Relaxed structures from a DFT study of these cases:
- H2 adsorbed on hydroxylated monoclinic ZrO2(-111), with 4.5 bridging OH per nm², carrying the product of O-H* + RuO4 → O-RuO3(OH)*
- the reaction RuO3(OH)* + H2 → (RuO3(OH)·H2)* (with its H-H bond parted) on hydroxylated monoclinic ZrO2(-111), with 4.5 bridging OH per nm², carrying the product of O-H* + RuO4 → O-RuO3(OH)*
- the reaction RuO3(OH)* + H2 → RuHO3* + H2O on hydroxylated monoclinic ZrO2(-111), with 4.5 bridging OH per nm², carrying the product of O-H* + RuO4 → O-RuO3(OH)*

They can include metastable forms and reference structures, such as a clean host or a free molecule. Learned potentials proposed many of the starting structures, and made any amorphous part.

A slab (H12O82RuZr36), relaxed in r2SCAN+rVV10 with the first 45 atoms held:
131
Lattice="11.9703 0 0 -4.9808 11.1149 0 0 0 27.5" pbc="T T F"
H 0.136 2.003 6.001
H 6.455 5.707 6.001
H 0.808 9.414 6
H 7.439 2.71 6.131
H 1.79 6.416 6.131
H -3.862 10.115 6.135
O -0.314 2.757 6.399
O 6.005 6.461 6.4
O 0.357 10.167 6.4
O 7.946 3.331 6.665
O 2.297 7.037 6.664
O -3.355 10.739 6.665
O 10.665 0.424 7.316
O 5.014 4.129 7.315
O -0.636 7.834 7.316
O 4.15 0.677 7.63
O 8.146 0.699 7.563
Zr 9.684 2.355 7.648
O -1.501 4.382 7.631
O 2.496 4.404 7.561
Zr 4.033 6.059 7.648
O -3.154 8.109 7.562
O 4.819 8.087 7.63
Zr -1.617 9.764 7.648
Zr 3.741 2.632 8.046
Zr -1.91 6.337 8.046
Zr 4.411 10.042 8.046
Zr 6.226 0.108 8.101
Zr 0.575 3.813 8.1
Zr 6.894 7.518 8.101
O 1.75 2.014 8.175
O 8.07 5.719 8.178
O 2.42 9.424 8.178
Zr 0.501 0.4 8.405
Zr 6.821 4.106 8.405
Zr 1.17 7.811 8.405
O 5.89 2.14 8.743
O 0.24 5.845 8.743
O 6.559 9.55 8.743
O -0.659 2.231 9.026
O 5.661 5.936 9.027
O 0.01 9.641 9.027
O 8.57 3.07 9.241
O 2.919 6.775 9.241
O -2.731 10.48 9.24
O 3.803 3.015 9.991
O -1.852 6.724 9.979
O 4.46 10.41 9.99
O 6.686 0.186 10.323
O 1.035 3.896 10.312
O 7.344 7.606 10.313
O 0.241 0.316 10.544
O 6.557 4.016 10.546
O 0.919 7.729 10.544
Zr -0.095 5.735 10.834
Zr 6.229 9.444 10.845
Zr 5.563 2.028 10.854
O 4.247 0.467 11.014
O -1.403 4.168 11.016
O 4.916 7.872 11.053
Zr -0.283 2.339 11.167
Zr 6.048 6.037 11.171
Zr 0.389 9.745 11.176
Zr 8.618 3.553 11.259
Zr 2.974 7.257 11.278
Zr -2.681 10.969 11.258
O 9.738 1.722 11.408
O 4.091 5.434 11.442
O -1.557 9.141 11.415
Zr 8.422 0.159 11.589
Zr 2.779 3.859 11.575
Zr -2.879 7.573 11.573
O 1.782 1.878 11.884
O 8.113 5.578 11.858
O 2.454 9.262 11.915
O 7.299 1.993 12.112
O 1.644 5.703 12.087
O -3.998 9.407 12.101
O -1.109 6.609 12.418
O 5.209 10.309 12.436
O 4.552 2.896 12.459
O -0.23 2.812 13.188
O 6.106 6.481 13.193
O 0.452 10.255 13.193
O 8.974 3.647 13.394
O -2.312 11.058 13.388
O 3.329 7.333 13.521
O 8.088 0.051 13.688
O 2.481 3.778 13.677
O -3.202 7.457 13.669
Zr 1.507 1.781 14.027
Zr 7.861 5.465 14.022
Zr 2.188 9.197 14.058
O 0.273 0.18 14.276
Zr 7.751 2.08 14.341
O 6.567 3.871 14.292
Zr 2.024 5.766 14.292
O 0.913 7.591 14.297
Zr -3.504 9.504 14.32
Zr 4.598 3.247 14.411
Zr -1.089 6.961 14.361
Zr 5.253 10.699 14.373
O 0.119 5.165 14.719
O 5.804 1.491 14.803
O 9.832 1.523 14.779
Zr -1.356 3.54 14.788
Zr 5.124 7.374 14.797
O -1.469 8.925 14.796
O 6.507 8.927 14.758
Zr -0.679 10.965 14.779
O 3.318 1.758 15.083
O 4.051 5.25 15.079
O -2.324 5.454 15.11
O 3.989 9.198 15.132
O 0.392 2.585 15.738
O 6.839 6.31 15.67
O 1.032 10.002 15.762
O 8.655 3.129 16.029
O -2.627 10.563 16.024
H 0.956 3.103 16.333
H 1.91 0.195 16.441
O 2.226 6.256 16.374
H 0.83 9.295 16.385
H 8.213 3.858 16.476
H 6.564 5.835 16.465
O 4.616 7.122 16.864
O 2.645 3.789 17.084
O 5.121 4.617 17.236
Ru 3.518 5.256 17.202
H 4.055 7.847 17.164
O 3.312 5.854 18.761

A slab (H14O82RuZr36), relaxed in r2SCAN+rVV10 with the first 45 atoms held:
133
Lattice="11.9703 0 0 -4.9808 11.1149 0 0 0 27.5" pbc="T T F"
H 0.136 2.003 6.001
H 6.455 5.707 6.001
H 0.808 9.414 6
H 7.439 2.71 6.131
H 1.79 6.416 6.131
H -3.862 10.115 6.135
O -0.314 2.757 6.399
O 6.005 6.461 6.4
O 0.357 10.167 6.4
O 7.946 3.331 6.665
O 2.297 7.037 6.664
O -3.355 10.739 6.665
O 10.665 0.424 7.316
O 5.014 4.129 7.315
O -0.636 7.834 7.316
O 4.15 0.677 7.63
O 8.146 0.699 7.563
Zr 9.684 2.355 7.648
O -1.501 4.382 7.631
O 2.496 4.404 7.561
Zr 4.033 6.059 7.648
O -3.154 8.109 7.562
O 4.819 8.087 7.63
Zr -1.617 9.764 7.648
Zr 3.741 2.632 8.046
Zr -1.91 6.337 8.046
Zr 4.411 10.042 8.046
Zr 6.226 0.108 8.101
Zr 0.575 3.813 8.1
Zr 6.894 7.518 8.101
O 1.75 2.014 8.175
O 8.07 5.719 8.178
O 2.42 9.424 8.178
Zr 0.501 0.4 8.405
Zr 6.821 4.106 8.405
Zr 1.17 7.811 8.405
O 5.89 2.14 8.743
O 0.24 5.845 8.743
O 6.559 9.55 8.743
O -0.659 2.231 9.026
O 5.661 5.936 9.027
O 0.01 9.641 9.027
O 8.57 3.07 9.241
O 2.919 6.775 9.241
O -2.731 10.48 9.24
O 3.804 3.016 9.993
O -1.85 6.725 9.979
O 4.462 10.411 9.989
O 6.685 0.187 10.322
O 1.038 3.897 10.315
O 7.344 7.608 10.313
O 0.241 0.316 10.543
O 6.556 4.017 10.547
O 0.918 7.729 10.544
Zr -0.095 5.734 10.832
Zr 6.23 9.445 10.845
Zr 5.557 2.033 10.864
O 4.246 0.466 11.012
O -1.404 4.169 11.009
O 4.916 7.873 11.046
Zr -0.281 2.34 11.166
Zr 6.046 6.038 11.171
Zr 0.39 9.747 11.174
Zr 8.619 3.551 11.255
Zr 2.975 7.263 11.275
Zr -2.681 10.971 11.258
O 9.741 1.72 11.407
O 4.09 5.438 11.448
O -1.557 9.143 11.417
Zr 8.422 0.157 11.584
Zr 2.789 3.852 11.586
Zr -2.877 7.576 11.569
O 1.781 1.876 11.885
O 8.114 5.58 11.851
O 2.449 9.268 11.91
O 7.304 1.988 12.108
O 1.642 5.705 12.088
O -3.999 9.409 12.101
O -1.105 6.609 12.42
O 5.204 10.299 12.439
O 4.547 2.886 12.475
O -0.229 2.821 13.183
O 6.108 6.494 13.196
O 0.449 10.256 13.196
O 8.986 3.647 13.384
O -2.309 11.063 13.392
O 3.316 7.354 13.506
O 8.088 0.045 13.689
O 2.47 3.775 13.685
O -3.197 7.462 13.661
Zr 1.507 1.786 14.028
Zr 7.87 5.458 14.006
Zr 2.189 9.202 14.058
O 6.572 3.866 14.228
O 0.267 0.181 14.252
Zr 7.746 2.077 14.329
Zr 1.995 5.779 14.258
O 0.905 7.598 14.314
Zr -3.51 9.508 14.318
Zr -1.101 6.967 14.362
Zr 5.251 10.698 14.374
Zr 4.615 3.249 14.456
O 0.11 5.168 14.727
O 5.809 1.489 14.808
O 9.825 1.522 14.778
Zr -1.362 3.536 14.783
Zr 5.121 7.377 14.797
O -1.476 8.929 14.807
O 6.506 8.938 14.778
Zr -0.682 10.965 14.783
O 4.002 5.295 15.013
O 3.317 1.761 15.101
O -2.331 5.456 15.112
O 3.989 9.186 15.146
O 6.861 6.311 15.632
O 0.361 2.563 15.729
O 1.032 10.006 15.764
O 8.628 3.132 16.015
O -2.645 10.567 16.025
H 0.924 3.085 16.325
H 1.895 0.203 16.439
O 2.259 6.221 16.384
H 0.838 9.301 16.391
H 8.167 3.855 16.454
H 6.751 6.107 16.563
O 4.959 4.141 16.841
O 4.726 6.957 16.855
O 2.42 3.767 17.07
Ru 3.506 5.096 17.074
H 4.245 7.643 17.33
O 3.599 5.592 18.68
H 1.812 3.507 19.441
H 2.067 3.988 19.95

A slab (H14O82RuZr36), relaxed in r2SCAN+rVV10 with the first 45 atoms held:
133
Lattice="11.9703 0 0 -4.9808 11.1149 0 0 0 27.5" pbc="T T F"
H 0.136 2.003 6.001
H 6.455 5.707 6.001
H 0.808 9.414 6
H 7.439 2.71 6.131
H 1.79 6.416 6.131
H -3.862 10.115 6.135
O -0.314 2.757 6.399
O 6.005 6.461 6.4
O 0.357 10.167 6.4
O 7.946 3.331 6.665
O 2.297 7.037 6.664
O -3.355 10.739 6.665
O 10.665 0.424 7.316
O 5.014 4.129 7.315
O -0.636 7.834 7.316
O 4.15 0.677 7.63
O 8.146 0.699 7.563
Zr 9.684 2.355 7.648
O -1.501 4.382 7.631
O 2.496 4.404 7.561
Zr 4.033 6.059 7.648
O -3.154 8.109 7.562
O 4.819 8.087 7.63
Zr -1.617 9.764 7.648
Zr 3.741 2.632 8.046
Zr -1.91 6.337 8.046
Zr 4.411 10.042 8.046
Zr 6.226 0.108 8.101
Zr 0.575 3.813 8.1
Zr 6.894 7.518 8.101
O 1.75 2.014 8.175
O 8.07 5.719 8.178
O 2.42 9.424 8.178
Zr 0.501 0.4 8.405
Zr 6.821 4.106 8.405
Zr 1.17 7.811 8.405
O 5.89 2.14 8.743
O 0.24 5.845 8.743
O 6.559 9.55 8.743
O -0.659 2.231 9.026
O 5.661 5.936 9.027
O 0.01 9.641 9.027
O 8.57 3.07 9.241
O 2.919 6.775 9.241
O -2.731 10.48 9.24
O 3.803 3.014 9.99
O -1.852 6.724 9.98
O 4.46 10.411 9.989
O 6.686 0.187 10.323
O 1.035 3.896 10.312
O 7.344 7.605 10.312
O 0.241 0.316 10.544
O 6.558 4.017 10.545
O 0.918 7.729 10.544
Zr -0.095 5.736 10.835
Zr 6.229 9.443 10.844
Zr 5.563 2.028 10.854
O 4.248 0.467 11.016
O -1.403 4.169 11.015
O 4.916 7.872 11.052
Zr -0.283 2.339 11.167
Zr 6.048 6.037 11.17
Zr 0.388 9.746 11.18
Zr 8.618 3.554 11.259
Zr 2.973 7.256 11.277
Zr -2.68 10.968 11.259
O 9.738 1.722 11.408
O 4.091 5.434 11.441
O -1.557 9.14 11.415
Zr 8.422 0.16 11.587
Zr 2.779 3.859 11.574
Zr -2.879 7.572 11.573
O 1.784 1.877 11.884
O 8.113 5.579 11.859
O 2.453 9.262 11.914
O 7.3 1.994 12.111
O 1.644 5.703 12.086
O -3.999 9.405 12.098
O -1.108 6.611 12.42
O 5.206 10.306 12.434
O 4.554 2.898 12.457
O -0.229 2.814 13.186
O 6.107 6.483 13.192
O 0.447 10.254 13.2
O 8.975 3.648 13.394
O -2.309 11.053 13.391
O 3.329 7.329 13.521
O 8.088 0.052 13.686
O 2.48 3.778 13.675
O -3.198 7.459 13.671
Zr 1.506 1.778 14.023
Zr 7.861 5.466 14.022
Zr 2.189 9.195 14.055
O 0.268 0.18 14.26
Zr 7.752 2.081 14.339
O 6.568 3.872 14.292
Zr 2.024 5.764 14.291
O 0.915 7.588 14.3
Zr -3.507 9.503 14.32
Zr 4.598 3.245 14.409
Zr -1.088 6.964 14.364
Zr 5.252 10.699 14.369
O 0.117 5.164 14.718
O 5.807 1.491 14.804
O 9.831 1.523 14.779
Zr -1.356 3.541 14.787
Zr 5.125 7.374 14.796
O -1.47 8.927 14.818
O 6.506 8.928 14.757
Zr -0.68 10.964 14.797
O 3.316 1.757 15.075
O 4.052 5.247 15.08
O -2.323 5.455 15.111
O 3.989 9.197 15.131
O 0.394 2.581 15.738
O 6.837 6.31 15.672
O 1.053 9.992 15.756
O 8.658 3.131 16.029
O -2.667 10.565 16.023
H 0.959 3.1 16.33
H 1.85 0.191 16.429
O 2.222 6.233 16.38
H 0.851 9.294 16.387
H 8.217 3.862 16.475
H 6.55 5.817 16.452
O 4.605 7.12 16.86
O 2.669 3.769 17.089
O 5.136 4.623 17.233
Ru 3.526 5.246 17.202
H 4.038 7.842 17.155
H 5.004 0.638 17.408
H 4.268 0.7 17.519
O 3.318 5.843 18.763

A slab (H12O82RuZr36), relaxed in r2SCAN+rVV10 with the first 45 atoms held:
131
Lattice="11.9703 0 0 -4.9808 11.1149 0 0 0 27.5" pbc="T T F"
H 0.136 2.003 6.001
H 6.455 5.707 6.001
H 0.808 9.414 6
H 7.439 2.71 6.131
H 1.79 6.416 6.131
H -3.862 10.115 6.135
O -0.314 2.757 6.399
O 6.005 6.461 6.4
O 0.357 10.167 6.4
O 7.946 3.331 6.665
O 2.297 7.037 6.664
O -3.355 10.739 6.665
O 10.665 0.424 7.316
O 5.014 4.129 7.315
O -0.636 7.834 7.316
O 4.15 0.677 7.63
O 8.146 0.699 7.563
Zr 9.684 2.355 7.648
O -1.501 4.382 7.631
O 2.496 4.404 7.561
Zr 4.033 6.059 7.648
O -3.154 8.109 7.562
O 4.819 8.087 7.63
Zr -1.617 9.764 7.648
Zr 3.741 2.632 8.046
Zr -1.91 6.337 8.046
Zr 4.411 10.042 8.046
Zr 6.226 0.108 8.101
Zr 0.575 3.813 8.1
Zr 6.894 7.518 8.101
O 1.75 2.014 8.175
O 8.07 5.719 8.178
O 2.42 9.424 8.178
Zr 0.501 0.4 8.405
Zr 6.821 4.106 8.405
Zr 1.17 7.811 8.405
O 5.89 2.14 8.743
O 0.24 5.845 8.743
O 6.559 9.55 8.743
O -0.659 2.231 9.026
O 5.661 5.936 9.027
O 0.01 9.641 9.027
O 8.57 3.07 9.241
O 2.919 6.775 9.241
O -2.731 10.48 9.24
O 3.804 3.016 9.993
O -1.85 6.725 9.979
O 4.462 10.411 9.989
O 6.684 0.187 10.323
O 1.039 3.897 10.315
O 7.344 7.608 10.313
O 0.241 0.316 10.543
O 6.556 4.017 10.547
O 0.919 7.729 10.544
Zr -0.095 5.733 10.832
Zr 6.23 9.445 10.844
Zr 5.557 2.033 10.864
O 4.246 0.466 11.013
O -1.404 4.169 11.009
O 4.916 7.873 11.047
Zr -0.28 2.34 11.167
Zr 6.046 6.038 11.171
Zr 0.39 9.747 11.174
Zr 8.619 3.551 11.255
Zr 2.975 7.263 11.275
Zr -2.681 10.971 11.258
O 9.741 1.72 11.407
O 4.09 5.437 11.448
O -1.557 9.142 11.416
Zr 8.422 0.157 11.584
Zr 2.789 3.852 11.587
Zr -2.877 7.576 11.568
O 1.781 1.877 11.885
O 8.114 5.58 11.851
O 2.45 9.268 11.911
O 7.304 1.988 12.108
O 1.642 5.705 12.089
O -3.999 9.409 12.1
O -1.105 6.61 12.42
O 5.204 10.3 12.438
O 4.547 2.886 12.475
O -0.228 2.821 13.183
O 6.107 6.492 13.196
O 0.449 10.255 13.196
O 8.987 3.648 13.384
O -2.309 11.063 13.391
O 3.315 7.353 13.508
O 8.088 0.045 13.688
O 2.471 3.775 13.686
O -3.197 7.461 13.661
Zr 1.508 1.786 14.028
Zr 7.87 5.458 14.006
Zr 2.188 9.202 14.058
O 6.572 3.866 14.226
O 0.267 0.181 14.251
Zr 7.746 2.077 14.328
Zr 1.993 5.779 14.26
O 0.905 7.598 14.319
Zr -3.51 9.508 14.317
Zr -1.101 6.967 14.363
Zr 5.251 10.699 14.374
Zr 4.616 3.248 14.458
O 0.107 5.168 14.724
O 5.81 1.489 14.808
O 9.825 1.523 14.778
Zr -1.362 3.537 14.783
Zr 5.121 7.378 14.797
O -1.477 8.929 14.806
O 6.506 8.938 14.777
Zr -0.683 10.964 14.783
O 3.999 5.295 15.018
O 3.317 1.758 15.1
O -2.331 5.457 15.113
O 3.989 9.188 15.145
O 6.861 6.31 15.631
O 0.361 2.563 15.728
O 1.031 10.006 15.764
O 8.627 3.133 16.014
O -2.646 10.566 16.024
H 0.921 3.079 16.332
H 1.893 0.2 16.44
O 2.254 6.208 16.39
H 0.835 9.299 16.388
H 8.165 3.856 16.453
H 6.751 6.108 16.563
O 4.959 4.127 16.827
O 4.728 6.957 16.85
O 2.427 3.755 17.076
Ru 3.508 5.085 17.073
H 4.247 7.638 17.332
O 3.623 5.589 18.674

A slab (H14O82RuZr36), relaxed in r2SCAN+rVV10 with the first 45 atoms held:
133
Lattice="11.9703 0 0 -4.9808 11.1149 0 0 0 27.5" pbc="T T F"
H 0.136 2.003 6.001
H 6.455 5.707 6.001
H 0.808 9.414 6
H 7.439 2.71 6.131
H 1.79 6.416 6.131
H -3.862 10.115 6.135
O -0.314 2.757 6.399
O 6.005 6.461 6.4
O 0.357 10.167 6.4
O 7.946 3.331 6.665
O 2.297 7.037 6.664
O -3.355 10.739 6.665
O 10.665 0.424 7.316
O 5.014 4.129 7.315
O -0.636 7.834 7.316
O 4.15 0.677 7.63
O 8.146 0.699 7.563
Zr 9.684 2.355 7.648
O -1.501 4.382 7.631
O 2.496 4.404 7.561
Zr 4.033 6.059 7.648
O -3.154 8.109 7.562
O 4.819 8.087 7.63
Zr -1.617 9.764 7.648
Zr 3.741 2.632 8.046
Zr -1.91 6.337 8.046
Zr 4.411 10.042 8.046
Zr 6.226 0.108 8.101
Zr 0.575 3.813 8.1
Zr 6.894 7.518 8.101
O 1.75 2.014 8.175
O 8.07 5.719 8.178
O 2.42 9.424 8.178
Zr 0.501 0.4 8.405
Zr 6.821 4.106 8.405
Zr 1.17 7.811 8.405
O 5.89 2.14 8.743
O 0.24 5.845 8.743
O 6.559 9.55 8.743
O -0.659 2.231 9.026
O 5.661 5.936 9.027
O 0.01 9.641 9.027
O 8.57 3.07 9.241
O 2.919 6.775 9.241
O -2.731 10.48 9.24
O 3.803 3.016 9.993
O -1.85 6.725 9.979
O 4.461 10.411 9.989
O 6.684 0.187 10.323
O 1.039 3.897 10.315
O 7.343 7.608 10.313
O 0.241 0.316 10.543
O 6.557 4.017 10.547
O 0.919 7.729 10.544
Zr -0.095 5.733 10.832
Zr 6.23 9.445 10.844
Zr 5.556 2.033 10.866
O 4.246 0.466 11.013
O -1.404 4.169 11.009
O 4.916 7.873 11.047
Zr -0.28 2.34 11.167
Zr 6.046 6.038 11.172
Zr 0.39 9.747 11.174
Zr 8.619 3.551 11.255
Zr 2.975 7.263 11.275
Zr -2.681 10.971 11.258
O 9.741 1.72 11.407
O 4.09 5.438 11.448
O -1.557 9.142 11.416
Zr 8.422 0.157 11.584
Zr 2.791 3.851 11.588
Zr -2.877 7.576 11.568
O 1.781 1.876 11.885
O 8.114 5.58 11.85
O 2.449 9.268 11.911
O 7.305 1.988 12.108
O 1.642 5.705 12.089
O -3.999 9.409 12.1
O -1.105 6.61 12.42
O 5.204 10.299 12.438
O 4.548 2.886 12.475
O -0.228 2.822 13.183
O 6.105 6.49 13.197
O 0.449 10.254 13.197
O 8.987 3.648 13.384
O -2.309 11.063 13.391
O 3.315 7.353 13.508
O 8.087 0.045 13.688
O 2.471 3.774 13.686
O -3.196 7.462 13.66
Zr 1.507 1.786 14.028
Zr 7.87 5.458 14.005
Zr 2.189 9.203 14.058
O 0.266 0.181 14.25
O 6.572 3.865 14.227
Zr 7.747 2.078 14.329
Zr 1.991 5.779 14.257
O 0.905 7.598 14.323
Zr -3.51 9.508 14.316
Zr -1.101 6.967 14.363
Zr 5.251 10.699 14.373
Zr 4.616 3.246 14.463
O 0.107 5.168 14.725
O 5.809 1.487 14.809
O 9.825 1.522 14.776
Zr -1.363 3.536 14.783
Zr 5.123 7.379 14.8
O -1.476 8.929 14.807
O 6.506 8.939 14.779
Zr -0.682 10.963 14.783
O 3.993 5.297 15.019
O 3.316 1.758 15.103
O -2.331 5.458 15.114
O 3.99 9.188 15.146
O 6.863 6.314 15.626
O 0.36 2.561 15.727
O 1.032 10.005 15.766
O 8.63 3.133 16.014
O -2.649 10.565 16.025
H 0.92 3.076 16.332
H 1.89 0.2 16.438
O 2.252 6.204 16.393
H 0.837 9.294 16.386
H 8.171 3.85 16.463
H 6.79 6.12 16.563
O 4.941 4.095 16.804
O 4.727 6.948 16.849
O 2.41 3.755 17.087
Ru 3.502 5.075 17.068
H 4.253 7.628 17.34
H 6.861 4.733 18.265
H 7.499 5.059 18.474
O 3.646 5.574 18.669

A slab (H14O82RuZr36), relaxed in r2SCAN+rVV10 with the first 45 atoms held:
133
Lattice="11.9703 0 0 -4.9808 11.1149 0 0 0 27.5" pbc="T T F"
H 0.136 2.003 6.001
H 6.455 5.707 6.001
H 0.808 9.414 6
H 7.439 2.71 6.131
H 1.79 6.416 6.131
H -3.862 10.115 6.135
O -0.314 2.757 6.399
O 6.005 6.461 6.4
O 0.357 10.167 6.4
O 7.946 3.331 6.665
O 2.297 7.037 6.664
O -3.355 10.739 6.665
O 10.665 0.424 7.316
O 5.014 4.129 7.315
O -0.636 7.834 7.316
O 4.15 0.677 7.63
O 8.146 0.699 7.563
Zr 9.684 2.355 7.648
O -1.501 4.382 7.631
O 2.496 4.404 7.561
Zr 4.033 6.059 7.648
O -3.154 8.109 7.562
O 4.819 8.087 7.63
Zr -1.617 9.764 7.648
Zr 3.741 2.632 8.046
Zr -1.91 6.337 8.046
Zr 4.411 10.042 8.046
Zr 6.226 0.108 8.101
Zr 0.575 3.813 8.1
Zr 6.894 7.518 8.101
O 1.75 2.014 8.175
O 8.07 5.719 8.178
O 2.42 9.424 8.178
Zr 0.501 0.4 8.405
Zr 6.821 4.106 8.405
Zr 1.17 7.811 8.405
O 5.89 2.14 8.743
O 0.24 5.845 8.743
O 6.559 9.55 8.743
O -0.659 2.231 9.026
O 5.661 5.936 9.027
O 0.01 9.641 9.027
O 8.57 3.07 9.241
O 2.919 6.775 9.241
O -2.731 10.48 9.24
O 3.803 3.015 9.991
O -1.852 6.724 9.979
O 4.46 10.41 9.99
O 6.686 0.186 10.323
O 1.035 3.896 10.312
O 7.344 7.606 10.313
O 0.241 0.316 10.544
O 6.557 4.016 10.546
O 0.919 7.729 10.544
Zr -0.095 5.736 10.835
Zr 6.229 9.444 10.845
Zr 5.563 2.028 10.854
O 4.247 0.467 11.014
O -1.403 4.168 11.017
O 4.916 7.872 11.054
Zr -0.283 2.339 11.168
Zr 6.048 6.037 11.171
Zr 0.389 9.744 11.176
Zr 8.618 3.553 11.259
Zr 2.974 7.256 11.278
Zr -2.68 10.969 11.257
O 9.738 1.722 11.408
O 4.091 5.434 11.442
O -1.558 9.141 11.414
Zr 8.422 0.159 11.589
Zr 2.779 3.859 11.575
Zr -2.879 7.573 11.573
O 1.782 1.878 11.885
O 8.113 5.578 11.858
O 2.455 9.261 11.916
O 7.299 1.993 12.112
O 1.644 5.703 12.087
O -3.998 9.407 12.101
O -1.109 6.61 12.418
O 5.209 10.31 12.436
O 4.552 2.896 12.459
O -0.23 2.812 13.188
O 6.106 6.48 13.193
O 0.451 10.255 13.192
O 8.973 3.647 13.395
O -2.313 11.057 13.388
O 3.329 7.332 13.522
O 8.087 0.052 13.688
O 2.481 3.778 13.677
O -3.202 7.457 13.67
Zr 1.506 1.781 14.027
Zr 7.86 5.465 14.023
Zr 2.187 9.197 14.058
O 0.272 0.18 14.277
Zr 7.75 2.081 14.341
O 6.567 3.871 14.294
Zr 2.025 5.765 14.294
O 0.914 7.592 14.301
Zr -3.504 9.504 14.321
Zr 4.597 3.246 14.41
Zr -1.089 6.961 14.361
Zr 5.253 10.7 14.372
O 0.119 5.164 14.717
O 5.805 1.49 14.804
O 9.832 1.523 14.78
Zr -1.356 3.541 14.789
Zr 5.124 7.375 14.797
O -1.469 8.924 14.797
O 6.507 8.927 14.757
Zr -0.68 10.965 14.779
O 3.317 1.758 15.083
O 4.053 5.247 15.082
O -2.324 5.454 15.111
O 3.988 9.2 15.132
O 0.394 2.586 15.739
O 6.838 6.31 15.672
O 1.027 10 15.764
O 8.655 3.13 16.03
O -2.627 10.563 16.024
H 0.957 3.105 16.333
H 1.91 0.195 16.442
O 2.224 6.251 16.374
H 0.81 9.277 16.364
H 8.213 3.859 16.478
H 6.558 5.829 16.462
O 4.609 7.125 16.86
O 2.659 3.789 17.09
H 4.037 7.846 17.15
O 5.128 4.634 17.248
Ru 3.521 5.262 17.207
H 2.497 9.156 18.067
H 2.412 8.52 18.446
O 3.304 5.865 18.764

A slab (H12O82RuZr36), relaxed in r2SCAN+rVV10 with the first 45 atoms held:
131
Lattice="11.9703 0 0 -4.9808 11.1149 0 0 0 27.5" pbc="T T F"
H 0.136 2.003 6.001
H 6.455 5.707 6.001
H 0.808 9.414 6
H 7.439 2.71 6.131
H 1.79 6.416 6.131
H -3.862 10.115 6.135
O -0.314 2.757 6.399
O 6.005 6.461 6.4
O 0.357 10.167 6.4
O 7.946 3.331 6.665
O 2.297 7.037 6.664
O -3.355 10.739 6.665
O 10.665 0.424 7.316
O 5.014 4.129 7.315
O -0.636 7.834 7.316
O 4.15 0.677 7.63
O 8.146 0.699 7.563
Zr 9.684 2.355 7.648
O -1.501 4.382 7.631
O 2.496 4.404 7.561
Zr 4.033 6.059 7.648
O -3.154 8.109 7.562
O 4.819 8.087 7.63
Zr -1.617 9.764 7.648
Zr 3.741 2.632 8.046
Zr -1.91 6.337 8.046
Zr 4.411 10.042 8.046
Zr 6.226 0.108 8.101
Zr 0.575 3.813 8.1
Zr 6.894 7.518 8.101
O 1.75 2.014 8.175
O 8.07 5.719 8.178
O 2.42 9.424 8.178
Zr 0.501 0.4 8.405
Zr 6.821 4.106 8.405
Zr 1.17 7.811 8.405
O 5.89 2.14 8.743
O 0.24 5.845 8.743
O 6.559 9.55 8.743
O -0.659 2.231 9.026
O 5.661 5.936 9.027
O 0.01 9.641 9.027
O 8.57 3.07 9.241
O 2.919 6.775 9.241
O -2.731 10.48 9.24
O 3.808 3.019 9.981
O -1.848 6.715 9.988
O 4.459 10.409 9.987
O 6.686 0.187 10.317
O 1.03 3.911 10.312
O 7.35 7.605 10.323
O 0.232 0.311 10.542
O 0.921 7.725 10.545
O 6.559 4.019 10.551
Zr -0.102 5.743 10.841
Zr 6.232 9.445 10.845
Zr 5.566 2.028 10.85
O 4.246 0.469 11.005
O -1.404 4.169 11.024
O 4.918 7.87 11.047
Zr -0.292 2.343 11.18
Zr 6.051 6.042 11.192
Zr 0.387 9.747 11.17
Zr -2.683 10.969 11.249
Zr 8.616 3.551 11.266
Zr 2.982 7.268 11.272
O 9.739 1.719 11.418
O 4.083 5.439 11.442
O -1.558 9.141 11.407
Zr 2.777 3.854 11.545
Zr 8.419 0.154 11.585
Zr -2.868 7.568 11.587
O 1.767 1.881 11.848
O 8.132 5.571 11.861
O 2.447 9.268 11.91
O 7.295 1.991 12.107
O 1.646 5.705 12.119
O -3.991 9.404 12.1
O 4.53 2.892 12.44
O -1.063 6.624 12.449
O 5.192 10.292 12.429
O -0.239 2.832 13.217
O 6.124 6.471 13.204
O 0.447 10.245 13.187
O 8.974 3.632 13.411
O -2.302 11.093 13.374
O 3.298 7.358 13.5
O 2.43 3.741 13.635
O 8.082 0.057 13.682
O -3.197 7.456 13.674
Zr 1.523 1.765 13.996
Zr 7.85 5.461 14.019
Zr 2.178 9.205 14.061
O 0.255 0.166 14.171
Zr 2.104 5.727 14.229
Zr 7.724 2.075 14.337
O 6.55 3.865 14.263
Zr -3.541 9.505 14.302
Zr 4.562 3.302 14.381
Zr -1.091 6.998 14.411
Zr 5.248 10.685 14.367
O 0.974 7.55 14.453
O 5.786 1.491 14.796
O 9.813 1.509 14.829
Zr -1.378 3.501 14.847
O 6.497 8.939 14.804
O -1.48 8.962 14.75
Zr -0.688 10.999 14.766
O 0.149 5.175 14.889
O 4.026 5.273 14.907
Zr 5.065 7.33 14.874
O 3.301 1.808 15.117
O -2.323 5.447 15.091
O 3.963 9.205 15.117
O 0.415 2.437 15.711
O 6.833 6.278 15.674
O 0.982 10 15.77
O 8.6 3.136 16.035
O -2.667 10.581 15.997
H 0.686 9.235 16.278
H 1.855 0.204 16.413
H 8.162 3.888 16.446
H 0.883 2.774 16.477
H 6.835 6.283 16.633
O 1.9 5.564 16.676
O -0.526 7.073 16.721
O 4.612 7.178 16.849
O -0.696 4.277 17.196
H 4.243 7.987 17.216
Ru 0.291 5.67 17.267
O 0.484 5.929 18.918
